Relaxed structures: I4/mmm OsAl2(001) on F-43m GaSb(100)

4 cells of OsAl2(001) on 2 of GaSb(100), with [100] along [001]; the film is strained by −3.0% and −3.0% in the plane and +3.2% along its normal. The learned potential PET-MAD placed the film on the substrate, for up to three pairs of terminations. DFT then relaxed up to 6 Å on each side of the interface, with the rest of the substrate held and the rest of the film rigid, and the same atoms of each slab alone.

The interface (48 Al, 16 Ga, 24 Os and 16 Sb atoms), relaxed in r2SCAN+rVV10:
104
Lattice="4.3202 4.3202 0 -4.3202 4.3202 0 0 0 61.44" pbc="T T F"
Ga -4.312 4.32 6.528
Sb -1.821 4.32 6.643
Sb 1.836 4.323 6.647
Ga -2.161 2.16 8.253
Ga 2.159 2.159 8.25
Sb 0 2.151 9.824
Sb -0.001 6.491 9.824
Ga 0 0 11.343
Ga 0 4.32 11.343
Sb -2.16 4.32 12.87
Sb 2.16 4.32 12.87
Ga -2.16 2.16 14.398
Ga 2.16 2.16 14.398
Sb 0 2.16 15.925
Sb 0 6.48 15.925
Ga 0 0 17.453
Ga 0 4.32 17.453
Sb -2.16 4.32 18.98
Sb 2.16 4.32 18.98
Ga -2.16 2.16 20.508
Ga 2.16 2.16 20.508
Sb 0 2.16 22.035
Sb 0 6.48 22.035
Ga 0 0 23.562
Ga 0 4.32 23.562
Sb -2.139 4.318 25.083
Sb 2.14 4.318 25.09
Ga 2.146 2.152 26.621
Ga 2.146 6.483 26.621
Sb -0.013 1.868 28.131
Sb -0.013 6.771 28.131
Ga 0.108 4.319 29.215
Al 0.047 2.068 30.839
Al -2.11 4.317 30.834
Al 2.22 4.317 30.83
Al 0.047 6.565 30.839
Os -2.113 2.156 32.283
Os -4.269 4.316 32.328
Os 0.045 4.316 32.257
Os -2.113 6.477 32.283
Al 0.048 2.171 33.576
Al -2.096 4.316 33.572
Al 2.192 4.316 33.569
Al 0.048 6.461 33.576
Al -2.113 2.156 35.114
Al -4.272 4.316 35.103
Al 0.047 4.316 35.121
Al -2.113 6.477 35.114
Os 0.048 2.156 36.477
Os -2.112 4.316 36.477
Os 2.208 4.316 36.477
Os 0.048 6.477 36.477
Al -2.113 2.155 37.842
Al -4.273 4.316 37.842
Al 0.048 4.316 37.842
Al -2.113 6.476 37.842
Al 0.047 2.156 39.386
Al -2.113 4.317 39.386
Al 2.207 4.317 39.386
Al 0.047 6.477 39.386
Os -2.112 2.156 40.751
Os -4.272 4.316 40.751
Os 0.048 4.316 40.751
Os -2.112 6.476 40.751
Al 0.047 2.155 42.115
Al -2.113 4.316 42.115
Al 2.208 4.316 42.115
Al 0.047 6.476 42.115
Al -2.113 2.156 43.66
Al -4.273 4.317 43.66
Al 0.047 4.317 43.66
Al -2.113 6.477 43.66
Os 0.048 2.156 45.025
Os -2.112 4.316 45.025
Os 2.208 4.316 45.025
Os 0.048 6.477 45.025
Al -2.113 2.155 46.389
Al -4.273 4.316 46.389
Al 0.048 4.316 46.389
Al -2.113 6.476 46.389
Al 0.047 2.156 47.934
Al -2.113 4.317 47.934
Al 2.207 4.317 47.934
Al 0.047 6.477 47.934
Os -2.112 2.156 49.299
Os -4.272 4.316 49.299
Os 0.048 4.316 49.299
Os -2.112 6.476 49.299
Al 0.049 2.156 50.632
Al -2.111 4.316 50.632
Al 2.209 4.316 50.632
Al 0.049 6.476 50.632
Al -2.108 2.158 52.195
Al -4.268 4.318 52.195
Al 0.052 4.318 52.195
Al -2.108 6.478 52.195
Os 0.053 2.158 53.532
Os -2.107 4.318 53.532
Os 2.214 4.318 53.532
Os 0.053 6.479 53.532
Al -2.105 2.159 54.903
Al -4.265 4.319 54.903
Al 0.055 4.319 54.903
Al -2.105 6.479 54.903

The strained slab of I4/mmm OsAl2(001) alone (48 Al and 24 Os atoms), relaxed in r2SCAN+rVV10:
72
Lattice="4.3202 4.3202 0 -4.3202 4.3202 0 0 0 38.4" pbc="T T F"
Al 0.042 2.156 7.189
Al -2.118 4.316 7.189
Al 2.203 4.317 7.189
Al 0.042 6.477 7.189
Os -2.118 2.156 8.569
Os -4.278 4.316 8.569
Os 0.042 4.316 8.569
Os -2.118 6.477 8.569
Al 0.042 2.156 9.896
Al -2.118 4.316 9.896
Al 2.202 4.316 9.896
Al 0.042 6.476 9.896
Al -2.12 2.156 11.432
Al -4.28 4.316 11.432
Al 0.04 4.316 11.432
Al -2.12 6.476 11.432
Os 0.04 2.156 12.788
Os -2.121 4.316 12.788
Os 2.2 4.316 12.788
Os 0.039 6.476 12.788
Al -2.121 2.155 14.152
Al -4.281 4.315 14.152
Al 0.039 4.315 14.152
Al -2.121 6.475 14.152
Al 0.039 2.156 15.697
Al -2.121 4.316 15.697
Al 2.199 4.316 15.697
Al 0.039 6.476 15.697
Os -2.121 2.156 17.062
Os -4.281 4.316 17.062
Os 0.04 4.316 17.062
Os -2.121 6.476 17.062
Al 0.039 2.155 18.426
Al -2.121 4.315 18.426
Al 2.199 4.315 18.426
Al 0.039 6.475 18.426
Al -2.121 2.156 19.971
Al -4.281 4.316 19.971
Al 0.039 4.316 19.971
Al -2.121 6.476 19.971
Os 0.04 2.156 21.336
Os -2.121 4.316 21.336
Os 2.2 4.316 21.336
Os 0.039 6.476 21.336
Al -2.121 2.155 22.7
Al -4.281 4.315 22.7
Al 0.039 4.315 22.7
Al -2.121 6.475 22.7
Al 0.039 2.156 24.244
Al -2.121 4.316 24.244
Al 2.199 4.316 24.244
Al 0.039 6.476 24.244
Os -2.121 2.156 25.609
Os -4.281 4.316 25.609
Os 0.04 4.316 25.609
Os -2.121 6.476 25.609
Al 0.041 2.156 26.943
Al -2.119 4.316 26.943
Al 2.201 4.316 26.943
Al 0.041 6.476 26.943
Al -2.116 2.157 28.506
Al -4.276 4.317 28.506
Al 0.044 4.317 28.506
Al -2.116 6.478 28.506
Os 0.045 2.158 29.842
Os -2.115 4.318 29.842
Os 2.205 4.318 29.842
Os 0.045 6.478 29.842
Al -2.113 2.158 31.213
Al -4.273 4.318 31.213
Al 0.047 4.318 31.213
Al -2.113 6.478 31.213

The interface (48 Al, 16 Ga, 24 Os and 16 Sb atoms), relaxed in r2SCAN+rVV10:
104
Lattice="4.3202 4.3202 0 -4.3202 4.3202 0 0 0 64" pbc="T T F"
Sb 2.071 4.321 7.018
Ga 2.164 2.728 9.003
Ga 2.168 5.904 9.006
Sb 0.003 2.159 10.426
Sb 0.004 6.491 10.423
Ga -4.298 4.324 11.978
Ga -0.023 4.326 11.967
Sb -2.16 4.32 13.507
Sb 2.16 4.32 13.507
Ga -2.16 2.16 15.034
Ga 2.16 2.16 15.034
Sb 0 2.16 16.562
Sb 0 6.48 16.562
Ga 0 0 18.089
Ga 0 4.32 18.089
Sb -2.16 4.32 19.616
Sb 2.16 4.32 19.616
Ga -2.16 2.16 21.144
Ga 2.16 2.16 21.144
Sb 0 2.16 22.671
Sb 0 6.48 22.671
Ga 0 0 24.199
Ga 0 4.32 24.199
Sb -2.16 4.32 25.726
Sb 2.16 4.32 25.726
Ga -2.16 2.207 27.256
Ga -2.16 6.435 27.258
Sb -0.001 2.164 28.807
Sb 0.002 6.485 28.808
Ga 0.692 4.324 30.298
Ga 3.629 4.324 30.299
Sb -2.157 4.34 31.159
Al 2.162 2.226 32.891
Al 0.117 4.34 32.862
Al 4.206 4.34 32.862
Al 2.161 6.457 32.893
Os 0.001 2.181 34.327
Os -2.159 4.341 34.25
Os 0.001 6.501 34.327
Os 2.161 4.341 34.423
Al -2.159 2.213 35.624
Al -4.288 4.341 35.617
Al -0.03 4.341 35.617
Al -2.159 6.47 35.623
Al 2.161 4.342 37.148
Al 0.001 2.182 37.163
Al -2.159 4.342 37.19
Al 0.001 6.502 37.163
Os 0.001 0.022 38.532
Os -2.159 2.182 38.532
Os 2.161 2.182 38.532
Os 0.001 4.342 38.532
Al 0.001 2.181 39.896
Al -2.159 4.341 39.896
Al 2.161 4.341 39.896
Al 0.001 6.502 39.896
Al 0.001 0.022 41.44
Al -2.159 2.182 41.44
Al 2.161 2.182 41.44
Al 0.001 4.342 41.44
Os 0.001 2.182 42.805
Os -2.159 4.342 42.805
Os 2.161 4.342 42.805
Os 0.001 6.502 42.805
Al 0.001 0.021 44.169
Al -2.159 2.181 44.169
Al 2.161 2.181 44.169
Al 0.001 4.341 44.169
Al 0.001 2.182 45.714
Al -2.159 4.342 45.714
Al 2.161 4.342 45.714
Al 0.001 6.503 45.714
Os 0.001 0.022 47.079
Os -2.159 2.182 47.079
Os 2.161 2.182 47.079
Os 0.001 4.342 47.079
Al 0.001 2.181 48.443
Al -2.159 4.341 48.443
Al 2.161 4.341 48.443
Al 0.001 6.502 48.443
Al 0.001 0.022 49.988
Al -2.159 2.182 49.988
Al 2.161 2.182 49.988
Al 0.001 4.342 49.988
Os 0.001 2.182 51.353
Os -2.159 4.342 51.353
Os 2.161 4.342 51.353
Os 0.001 6.502 51.353
Al 0.002 0.022 52.686
Al -2.158 2.182 52.686
Al 2.163 2.182 52.686
Al 0.002 4.342 52.686
Al 0.006 2.184 54.249
Al -2.155 4.344 54.249
Al 2.166 4.344 54.249
Al 0.006 6.504 54.249
Os 0.007 0.024 55.585
Os -2.153 2.184 55.585
Os 2.167 2.184 55.585
Os 0.007 4.344 55.585
Al 0.009 2.185 56.957
Al -2.151 4.345 56.957
Al 2.169 4.345 56.957
Al 0.009 6.505 56.957
